Relaxed structures: Ta5B2Si

One point defect at a time was put into Ta5B2Si: B-on-Si antisite; Ta vacancy (4-fold site). The perfect cell has 32 atoms. Its lattice was held, and the atoms relaxed.

A neutral B-on-Si antisite in Ta5B2Si (I4/mcm), 32-atom cell, relaxed in r2SCAN:
{"group": "C222", "cell": {"a": 8.789, "b": 11.554, "c": 8.789}, "sites": [["B", "2a", 0, 0, 0], ["B", "4k", 0.25, 0.25, 0.1318], ["B", "4k", 0.25, 0.25, 0.366], ["B", "8l", 0.133, 0.2504, 0.7512], ["Si", "2b", 0, 0.5, 0], ["Si", "2c", 0, 0.5, 0.5], ["Si", "2d", 0, 0, 0.5], ["Ta", "4g", 0, 0.2515, 0], ["Ta", "4h", 0, 0.2493, 0.5], ["Ta", "8l", 0.0806, 0.1095, 0.2441], ["Ta", "8l", 0.0828, 0.3887, 0.2495], ["Ta", "8l", 0.2446, 0.1094, 0.9193], ["Ta", "8l", 0.2498, 0.1113, 0.5828]]}

A neutral B-on-Si antisite in Ta5B2Si (I4/mcm), 32-atom cell, relaxed in PBEsol:
{"group": "C222", "cell": {"a": 8.751, "b": 11.508, "c": 8.751}, "sites": [["B", "2a", 0, 0, 0], ["B", "4k", 0.25, 0.25, 0.1319], ["B", "4k", 0.25, 0.25, 0.3659], ["B", "8l", 0.133, 0.2505, 0.7512], ["Si", "2b", 0, 0.5, 0], ["Si", "2c", 0, 0.5, 0.5], ["Si", "2d", 0, 0, 0.5], ["Ta", "4g", 0, 0.2515, 0], ["Ta", "4h", 0, 0.2493, 0.5], ["Ta", "8l", 0.0806, 0.1095, 0.2438], ["Ta", "8l", 0.0828, 0.3885, 0.2495], ["Ta", "8l", 0.2443, 0.1094, 0.9193], ["Ta", "8l", 0.2499, 0.1115, 0.5829]]}

A neutral Ta vacancy (4-fold site) in Ta5B2Si (I4/mcm), 32-atom cell, relaxed in r2SCAN:
{"group": "C2/m", "cell": {"a": 8.789, "b": 11.554, "c": 8.789, "beta": 90.0}, "sites": [["B", "4i", 0.135, 0.5, 0.7512], ["B", "4i", 0.138, 0, 0.2541], ["B", "4i", 0.2443, 0.5, 0.1389], ["B", "4i", 0.2494, 0, 0.6343], ["Si", "4g", 0, 0.2587, 0], ["Si", "4h", 0, 0.2464, 0.5], ["Ta", "2b", 0, 0.5, 0], ["Ta", "2c", 0, 0, 0.5], ["Ta", "2d", 0, 0.5, 0.5], ["Ta", "8j", 0.0772, 0.1341, 0.7594], ["Ta", "8j", 0.0822, 0.3603, 0.2524], ["Ta", "8j", 0.2397, 0.1339, 0.0756], ["Ta", "8j", 0.2484, 0.3604, 0.583]]}

A neutral Ta vacancy (4-fold site) in Ta5B2Si (I4/mcm), 32-atom cell, relaxed in PBEsol:
{"group": "C2/m", "cell": {"a": 8.751, "b": 11.508, "c": 8.751, "beta": 90.0}, "sites": [["B", "4i", 0.1349, 0.5, 0.7514], ["B", "4i", 0.1382, 0, 0.2547], ["B", "4i", 0.2439, 0.5, 0.139], ["B", "4i", 0.2491, 0, 0.6343], ["Si", "4g", 0, 0.259, 0], ["Si", "4h", 0, 0.2463, 0.5], ["Ta", "2b", 0, 0.5, 0], ["Ta", "2c", 0, 0, 0.5], ["Ta", "2d", 0, 0.5, 0.5], ["Ta", "8j", 0.077, 0.1339, 0.7596], ["Ta", "8j", 0.0823, 0.3603, 0.2524], ["Ta", "8j", 0.2396, 0.1338, 0.0755], ["Ta", "8j", 0.2484, 0.3605, 0.583]]}
